Relaxed surfaces of Ti3IrN (Imma)

Miller indices refer to the conventional cell with roughly a = 5.8 Å, b = 8.1 Å, c = 5.8 Å. A slab's termination, or an adsorbate's site, needn't be the most stable one. Unless it was free, the lattice is the bulk crystal's, which may come from another functional.

A (121) slab with Ti2 beyond the crystal's formula (Ir16N16Ti50), relaxed in r2SCAN:
82
Lattice="8.1899 0 0 -0.0518 11.5154 0 0 0 26.7346" pbc="T T F"
Ti 7.534 9.903 7.641
Ti 4.073 10.419 8.045
Ti 0.13 1.096 8.085
Ti 4.073 4.732 8.116
Ti 8.129 6.724 8.071
N -0.004 2.783 9.023
N 4.08 2.976 9.004
N 8.127 8.542 9.001
N 4.025 8.704 9.023
Ir 6.118 11.446 9.007
Ti 6.123 2.751 9.156
Ir 1.957 5.736 9.204
Ir 6.058 5.708 9.21
Ti 6.022 8.349 9.166
Ti 1.992 8.784 9.208
Ir 1.957 11.446 9.165
Ti 2.053 3.003 9.259
Ti 4.039 1.163 10.079
Ti 8.058 4.531 10.163
Ti 3.908 6.946 10.186
Ti 7.977 10.253 10.297
Ti 0.057 1.652 10.828
Ti 4.203 4.053 10.837
Ti 0.067 7.427 10.787
Ti 4.22 9.837 10.809
Ti 2.01 11.314 11.837
N 4.099 0.031 11.898
Ir 6.121 2.817 11.893
Ir 2.015 2.884 11.911
Ti 2.007 5.505 11.938
N 8.151 5.719 11.935
N 4.053 5.76 11.941
Ir 6.117 8.596 11.926
Ir 2.016 8.666 11.884
Ti 6.109 5.986 11.961
N -0.052 11.485 11.958
Ti 6.141 0.201 12.081
Ti 3.94 1.716 13.059
Ti 8.038 3.997 13.057
Ti 3.885 7.475 13.066
Ti 8.105 9.763 13.094
Ti 4.102 10.355 13.641
Ti 0.184 1.128 13.668
Ti 4.221 4.606 13.677
Ti 0.129 6.888 13.675
Ti 6.118 8.402 14.654
Ir 6.142 0.007 14.809
Ti 6.15 2.617 14.774
N 0.016 2.843 14.794
N 4.108 2.885 14.799
Ti 2.062 3.099 14.797
Ir 2.054 5.72 14.823
Ir 6.137 5.786 14.842
N -0.03 8.572 14.836
N 4.069 8.634 14.777
Ti 2.008 8.804 14.898
Ir 2.002 11.452 14.85
Ti 4.002 1.176 15.947
Ti 8.056 4.55 15.897
Ti 4.012 6.951 15.906
Ti 7.987 10.281 15.926
Ti 4.23 9.866 16.437
Ti 0.161 1.658 16.548
Ti 4.201 4.072 16.572
Ti 0.03 7.44 16.656
Ir 2.112 2.867 17.53
Ir 6.201 2.895 17.524
Ti 2.016 5.6 17.476
Ti 2.025 11.335 17.527
Ti 6.237 0.255 17.568
Ti 6.136 5.852 17.578
Ir 2.06 8.672 17.569
N 4.132 0.061 17.733
N -0.011 5.627 17.731
N 4.073 5.82 17.711
Ir 6.089 8.672 17.727
N -0.008 11.415 17.712
Ti -0.004 3.872 18.618
Ti 3.939 7.507 18.65
Ti 4.13 1.879 18.663
Ti 8.134 9.7 18.689
Ti 4.673 10.215 19.094

A (121) slab with Ti4 beyond the crystal's formula (Ir16N16Ti52), relaxed in r2SCAN:
84
Lattice="9.9901 0 0 -3.3956 9.4403 0 0 0 26.7346" pbc="T T F"
Ti 5.137 8.529 7.618
Ti 7.327 3.718 7.713
Ti 5.988 1.226 7.968
Ti 3.898 5.501 8.037
Ti -0.663 6.28 8.036
Ti 0.748 0.878 8.057
Ir 8.292 1.249 8.858
N 1.621 2.307 9.028
Ir 5.08 3.525 8.997
N -1.681 4.811 9.015
N 4.87 7.044 8.993
N 4.986 0 9.051
Ti -0.029 3.511 9.121
Ir 1.523 5.858 9.177
Ti 6.683 6.121 9.227
Ti 3.011 7.987 9.166
Ir -1.845 8.291 9.18
Ti 3.431 1.314 9.281
Ti 2.578 3.794 10.111
Ti 0.46 8.133 10.173
Ti 7.322 3.421 10.32
Ti 5.678 8.577 10.279
Ti 5.889 0.882 10.775
Ti 1.006 1.342 10.824
Ti -0.917 5.614 10.783
Ti 4.36 6.023 10.767
Ir 3.325 1.207 11.893
Ti 4.823 3.312 11.869
Ir -0.064 3.503 11.913
N 3.276 4.679 11.894
Ir 6.625 5.913 11.914
Ti 1.751 6.08 11.934
N -0.066 7.085 11.934
Ti -1.877 8.062 11.893
Ir 3.261 8.223 11.904
N 9.969 0.002 11.951
N 6.655 2.36 11.953
Ti 8.457 1.372 12.124
Ti 2.197 3.361 13.061
Ti 7.468 3.866 13.133
Ti 5.534 8.056 13.095
Ti 0.777 8.577 13.061
Ti 6.047 1.349 13.64
Ti 4.113 5.539 13.601
Ti 0.814 0.828 13.674
Ti -0.607 6.045 13.673
Ti 3.123 8.033 14.61
Ir 8.319 1.182 14.83
Ti 3.468 1.344 14.842
N 1.657 2.32 14.8
Ti -0.16 3.325 14.8
Ir 4.956 3.492 14.82
N -1.685 4.727 14.84
Ir 1.655 5.903 14.821
N 4.926 7.045 14.781
Ir -1.734 8.198 14.841
N 1.612 9.403 14.784
Ti 6.758 6.093 14.866
Ti 0.584 8.063 15.911
Ti 7.221 3.382 15.968
Ti 2.508 3.792 15.952
Ti 5.692 8.523 15.959
Ti 4.259 5.985 16.414
Ti 5.903 0.829 16.456
Ti 1.131 1.272 16.562
Ti -0.987 5.611 16.623
Ti 4.898 3.284 17.508
Ti -1.84 8.092 17.453
Ir 3.436 1.115 17.554
Ti 8.569 1.419 17.569
Ir 0.068 3.548 17.558
Ti 1.62 5.895 17.614
N 6.71 2.362 17.742
N 3.272 4.595 17.72
Ir 6.501 5.88 17.738
N -0.03 7.099 17.706
N 6.595 9.406 17.683
Ir 3.289 8.157 17.877
Ti 2.254 3.126 18.698
Ti 7.683 3.905 18.698
Ti 0.843 8.527 18.678
Ti 5.593 8.18 18.766
Ti 4.254 5.688 19.022
Ti 6.444 0.877 19.116

A (121) slab with IrNTi beyond the crystal's formula (Ir16N16Ti46), relaxed in r2SCAN:
78
Lattice="5.7578 0 0 0.0737 16.3796 0 0 0 25.7594" pbc="T T F"
Ti 1.884 12.301 7.638
Ti 3.92 16.359 7.643
Ti 3.887 8.222 7.665
N 5.601 0.011 8.526
Ti 0.169 2.09 8.478
N 5.634 8.167 8.538
N 0.142 12.283 8.539
N 5.676 4.062 8.626
Ti 5.618 6.057 8.747
Ti 0.114 10.227 8.694
Ir 2.871 10.197 8.728
Ir 2.923 14.29 8.718
Ir 2.791 1.898 8.821
Ir 2.875 6.16 8.843
Ti 5.666 14.333 8.754
Ti 1.638 8.102 9.655
Ti 4.125 12.145 9.66
Ti 1.664 16.33 9.686
Ti 4.065 3.845 9.751
Ti 1.233 4.099 10.155
Ti 4.509 0.237 10.33
Ti 4.558 8.304 10.362
Ti 1.229 12.345 10.358
Ti 3.088 6.113 11.299
Ti 3.147 14.335 11.307
Ir 0.039 2.051 11.426
Ir 5.781 6.089 11.371
Ir 5.801 10.227 11.426
N 2.95 12.285 11.448
Ir 5.773 14.327 11.394
N 2.899 4.063 11.464
N 2.855 8.166 11.46
N 2.9 16.365 11.466
Ti 2.608 2.032 11.65
Ti 2.694 10.225 11.569
Ti 4.632 4.034 12.559
Ti 1.15 7.971 12.569
Ti 4.672 12.235 12.558
Ti 1.228 16.123 12.636
Ti 1.709 4.339 13.123
Ti 3.99 0.048 13.2
Ti 4.023 8.227 13.202
Ti 1.788 12.491 13.191
Ti 0.256 2.05 14.109
Ti 0.244 10.237 14.191
N 5.723 0.019 14.296
Ir 2.825 2.031 14.334
N 0.037 4.096 14.293
N 5.745 8.177 14.311
Ir 2.895 10.235 14.333
N 0.083 12.295 14.3
Ir 2.922 6.135 14.365
Ir 2.914 14.373 14.388
Ti 5.549 6.126 14.452
Ti 5.607 14.348 14.461
Ti 4.112 3.845 15.429
Ti 1.709 8.117 15.402
Ti 4.137 12.158 15.397
Ti 1.704 16.362 15.604
Ti 4.557 0.237 16.009
Ti 1.274 4.132 16.074
Ti 4.57 8.317 16.099
Ti 1.3 12.36 16.104
Ir 0.073 2.184 16.939
Ir 5.82 14.302 16.917
Ti 3.029 6.128 17.005
Ir 5.772 6.171 17.041
Ir 0.067 10.265 17.031
Ti 3.077 14.404 17.013
N 2.945 0.02 17.133
Ti 2.824 10.235 17.065
N 3.021 4.071 17.234
N 2.795 8.179 17.22
N 3.062 12.295 17.222
Ti 2.695 1.992 17.281
Ti 4.775 4.103 18.117
Ti 1.054 8.16 18.121
Ti 4.809 12.24 18.095
